Relaxed crystal structures

Ag8Cd3Ge4WTe12Se4 (Cm), relaxed in r2SCAN+rVV10:
{"group": "Cm", "cell": {"a": 21.588, "b": 8.803, "c": 12.412, "beta": 124.85}, "sites": [["Ag", "4b", 0, 0.2275, 0], ["Ag", "4b", 0.0101, 0.2622, 0.5032], ["Ag", "4b", 0.2473, 0.2424, 0.7396], ["Ag", "4b", 0.263, 0.2516, 0.2601], ["Cd", "2a", 0.1326, 0, 0.8799], ["Cd", "2a", 0.3774, 0, 0.6378], ["Cd", "2a", 0.6326, 0, 0.3838], ["Ge", "2a", 0.1423, 0, 0.3852], ["Ge", "2a", 0.3956, 0, 0.1413], ["Ge", "2a", 0.6383, 0, 0.9175], ["Ge", "2a", 0.8911, 0, 0.6427], ["W", "2a", 0.8907, 0, 0.1471], ["Te", "2a", 0.0164, 0, 0.3818], ["Te", "2a", 0.272, 0, 0.1414], ["Te", "2a", 0.5024, 0, 0.8966], ["Te", "2a", 0.7696, 0, 0.6423], ["Te", "4b", 0.1298, 0.2727, 0.7624], ["Te", "4b", 0.132, 0.2382, 0.248], ["Te", "4b", 0.3741, 0.2718, 0.0062], ["Te", "4b", 0.3869, 0.2616, 0.5146], ["Se", "2a", 0.0005, 0, 0.8646], ["Se", "2a", 0.2461, 0, 0.614], ["Se", "2a", 0.5046, 0, 0.3719], ["Se", "2a", 0.7906, 0, 0.1661]]}

Ag8Cd3Ge4TaTe12Se4 (Cm), relaxed in r2SCAN+rVV10:
{"group": "Cm", "cell": {"a": 21.665, "b": 8.795, "c": 12.483, "beta": 125.18}, "sites": [["Ag", "4b", 0, 0.2283, 0], ["Ag", "4b", 0.0043, 0.2647, 0.4968], ["Ag", "4b", 0.2436, 0.241, 0.7378], ["Ag", "4b", 0.2606, 0.2523, 0.261], ["Cd", "2a", 0.1279, 0, 0.8737], ["Cd", "2a", 0.3822, 0, 0.6478], ["Cd", "2a", 0.6303, 0, 0.3839], ["Ge", "2a", 0.1447, 0, 0.3898], ["Ge", "2a", 0.3879, 0, 0.1382], ["Ge", "2a", 0.6431, 0, 0.9173], ["Ge", "2a", 0.8879, 0, 0.6418], ["Ta", "2a", 0.8932, 0, 0.1488], ["Te", "2a", 0.0217, 0, 0.3923], ["Te", "2a", 0.2655, 0, 0.1383], ["Te", "2a", 0.5114, 0, 0.9041], ["Te", "2a", 0.7669, 0, 0.6423], ["Te", "4b", 0.1255, 0.2725, 0.7562], ["Te", "4b", 0.1308, 0.2378, 0.2505], ["Te", "4b", 0.3734, 0.264, 0.0024], ["Te", "4b", 0.3847, 0.2602, 0.5163], ["Se", "2a", 0.2487, 0, 0.6181], ["Se", "2a", 0.4998, 0, 0.3661], ["Se", "2a", 0.7964, 0, 0.1799], ["Se", "2a", 0.998, 0, 0.8634]]}

Ag8Cd4Ge3NbTe12Se4 (Cm), relaxed in r2SCAN+rVV10:
{"group": "Cm", "cell": {"a": 21.366, "b": 8.872, "c": 12.479, "beta": 124.85}, "sites": [["Ag", "4b", 0, 0.2305, 0], ["Ag", "4b", 0.0065, 0.2625, 0.5106], ["Ag", "4b", 0.2509, 0.2332, 0.7575], ["Ag", "4b", 0.2554, 0.2633, 0.2563], ["Cd", "2a", 0.1329, 0, 0.3788], ["Cd", "2a", 0.3794, 0, 0.124], ["Cd", "2a", 0.6327, 0, 0.8751], ["Cd", "2a", 0.8877, 0, 0.6344], ["Ge", "2a", 0.1381, 0, 0.8864], ["Ge", "2a", 0.3892, 0, 0.6316], ["Ge", "2a", 0.8897, 0, 0.1328], ["Nb", "2a", 0.6399, 0, 0.3694], ["Te", "2a", 0.0221, 0, 0.6415], ["Te", "2a", 0.2708, 0, 0.3869], ["Te", "2a", 0.5129, 0, 0.1265], ["Te", "2a", 0.7707, 0, 0.8871], ["Te", "4b", 0.1305, 0.2361, 0.0034], ["Te", "4b", 0.1324, 0.2688, 0.4975], ["Te", "4b", 0.3773, 0.2327, 0.7475], ["Te", "4b", 0.3841, 0.2664, 0.2548], ["Se", "2a", 0.0018, 0, 0.1314], ["Se", "2a", 0.249, 0, 0.8824], ["Se", "2a", 0.5019, 0, 0.6309], ["Se", "2a", 0.7607, 0, 0.3876]]}

Ag8Cd4PdGe3Te12Se4 (Cm), relaxed in r2SCAN+rVV10:
{"group": "Cm", "cell": {"a": 21.385, "b": 8.839, "c": 12.183, "beta": 124.02}, "sites": [["Ag", "4b", 0, 0.2262, 0], ["Ag", "4b", 0.0096, 0.2651, 0.5233], ["Ag", "4b", 0.2474, 0.2353, 0.757], ["Ag", "4b", 0.2535, 0.2615, 0.2554], ["Cd", "2a", 0.1209, 0, 0.3877], ["Cd", "2a", 0.3789, 0, 0.147], ["Cd", "2a", 0.6205, 0, 0.8793], ["Cd", "2a", 0.8604, 0, 0.6233], ["Pd", "2a", 0.1129, 0, 0.9035], ["Ge", "2a", 0.3651, 0, 0.6295], ["Ge", "2a", 0.6144, 0, 0.3744], ["Ge", "2a", 0.8672, 0, 0.1325], ["Te", "2a", 0.242, 0, 0.126], ["Te", "2a", 0.4831, 0, 0.8749], ["Te", "2a", 0.7284, 0, 0.6226], ["Te", "2a", 0.9849, 0, 0.381], ["Te", "4b", 0.1235, 0.2632, 0.2547], ["Te", "4b", 0.1269, 0.2221, 0.7779], ["Te", "4b", 0.374, 0.265, 0.0094], ["Te", "4b", 0.3756, 0.2335, 0.5095], ["Se", "2a", 0.2531, 0, 0.632], ["Se", "2a", 0.507, 0, 0.3889], ["Se", "2a", 0.7547, 0, 0.1313], ["Se", "2a", 0.9876, 0, 0.8581]]}

Ag8Cd3ZrGe4Te12Se4 (Cm), relaxed in r2SCAN+rVV10:
{"group": "Cm", "cell": {"a": 21.424, "b": 8.917, "c": 12.444, "beta": 125.11}, "sites": [["Ag", "4b", 0, 0.2281, 0], ["Ag", "4b", 0.0024, 0.2687, 0.4977], ["Ag", "4b", 0.2472, 0.2423, 0.7447], ["Ag", "4b", 0.2512, 0.2576, 0.251], ["Cd", "2a", 0.3742, 0, 0.1318], ["Cd", "2a", 0.6229, 0, 0.8859], ["Cd", "2a", 0.8713, 0, 0.6303], ["Zr", "2a", 0.1255, 0, 0.4096], ["Ge", "2a", 0.1161, 0, 0.8722], ["Ge", "2a", 0.3728, 0, 0.6299], ["Ge", "2a", 0.6145, 0, 0.3591], ["Ge", "2a", 0.8607, 0, 0.1173], ["Te", "2a", 0.2363, 0, 0.1162], ["Te", "2a", 0.4892, 0, 0.883], ["Te", "2a", 0.7338, 0, 0.6136], ["Te", "2a", 0.9805, 0, 0.369], ["Te", "4b", 0.1227, 0.2371, 0.7556], ["Te", "4b", 0.1243, 0.2256, 0.2613], ["Te", "4b", 0.372, 0.2656, 0.0023], ["Te", "4b", 0.3758, 0.2359, 0.5067], ["Se", "2a", 0.0042, 0, 0.873], ["Se", "2a", 0.2582, 0, 0.636], ["Se", "2a", 0.5038, 0, 0.3734], ["Se", "2a", 0.7519, 0, 0.1307]]}

Ag8Cd3HfGe4Te12Se4 (Cm), relaxed in r2SCAN+rVV10:
{"group": "Cm", "cell": {"a": 21.446, "b": 8.896, "c": 12.521, "beta": 125.45}, "sites": [["Ag", "4b", 0, 0.2289, 0], ["Ag", "4b", 0.0027, 0.2674, 0.5], ["Ag", "4b", 0.2471, 0.2406, 0.7461], ["Ag", "4b", 0.2528, 0.258, 0.2514], ["Cd", "2a", 0.3761, 0, 0.1346], ["Cd", "2a", 0.6239, 0, 0.8889], ["Cd", "2a", 0.8726, 0, 0.6334], ["Hf", "2a", 0.1266, 0, 0.4033], ["Ge", "2a", 0.1174, 0, 0.8748], ["Ge", "2a", 0.3725, 0, 0.6287], ["Ge", "2a", 0.6158, 0, 0.3644], ["Ge", "2a", 0.8632, 0, 0.1193], ["Te", "2a", 0.2381, 0, 0.1184], ["Te", "2a", 0.4892, 0, 0.8825], ["Te", "2a", 0.7357, 0, 0.618], ["Te", "2a", 0.9863, 0, 0.3719], ["Te", "4b", 0.1234, 0.2374, 0.7585], ["Te", "4b", 0.1256, 0.2286, 0.2612], ["Te", "4b", 0.3729, 0.2644, 0.0036], ["Te", "4b", 0.3762, 0.2378, 0.5079], ["Se", "2a", 0.0056, 0, 0.8757], ["Se", "2a", 0.2546, 0, 0.6304], ["Se", "2a", 0.505, 0, 0.3774], ["Se", "2a", 0.7544, 0, 0.1327]]}

Ag8Cd3AuGe4Te12Se4 (Cm), relaxed in r2SCAN+rVV10:
{"group": "Cm", "cell": {"a": 21.364, "b": 8.756, "c": 12.442, "beta": 124.97}, "sites": [["Ag", "4b", 0, 0.2184, 0], ["Ag", "4b", 0.0029, 0.2659, 0.4925], ["Ag", "4b", 0.2494, 0.2336, 0.7381], ["Ag", "4b", 0.2514, 0.2686, 0.2426], ["Cd", "2a", 0.3876, 0, 0.1165], ["Cd", "2a", 0.6359, 0, 0.8696], ["Cd", "2a", 0.8862, 0, 0.6198], ["Au", "2a", 0.1669, 0, 0.4175], ["Ge", "2a", 0.141, 0, 0.8746], ["Ge", "2a", 0.3931, 0, 0.6255], ["Ge", "2a", 0.6398, 0, 0.3731], ["Ge", "2a", 0.8897, 0, 0.1192], ["Te", "2a", 0.0225, 0, 0.6279], ["Te", "2a", 0.2763, 0, 0.3792], ["Te", "2a", 0.5237, 0, 0.1239], ["Te", "2a", 0.7696, 0, 0.8726], ["Te", "4b", 0.1275, 0.2335, 0.9902], ["Te", "4b", 0.1287, 0.2564, 0.4836], ["Te", "4b", 0.3791, 0.265, 0.2382], ["Te", "4b", 0.3811, 0.234, 0.7433], ["Se", "2a", 0.0075, 0, 0.1448], ["Se", "2a", 0.2529, 0, 0.8727], ["Se", "2a", 0.5053, 0, 0.6243], ["Se", "2a", 0.7533, 0, 0.3753]]}
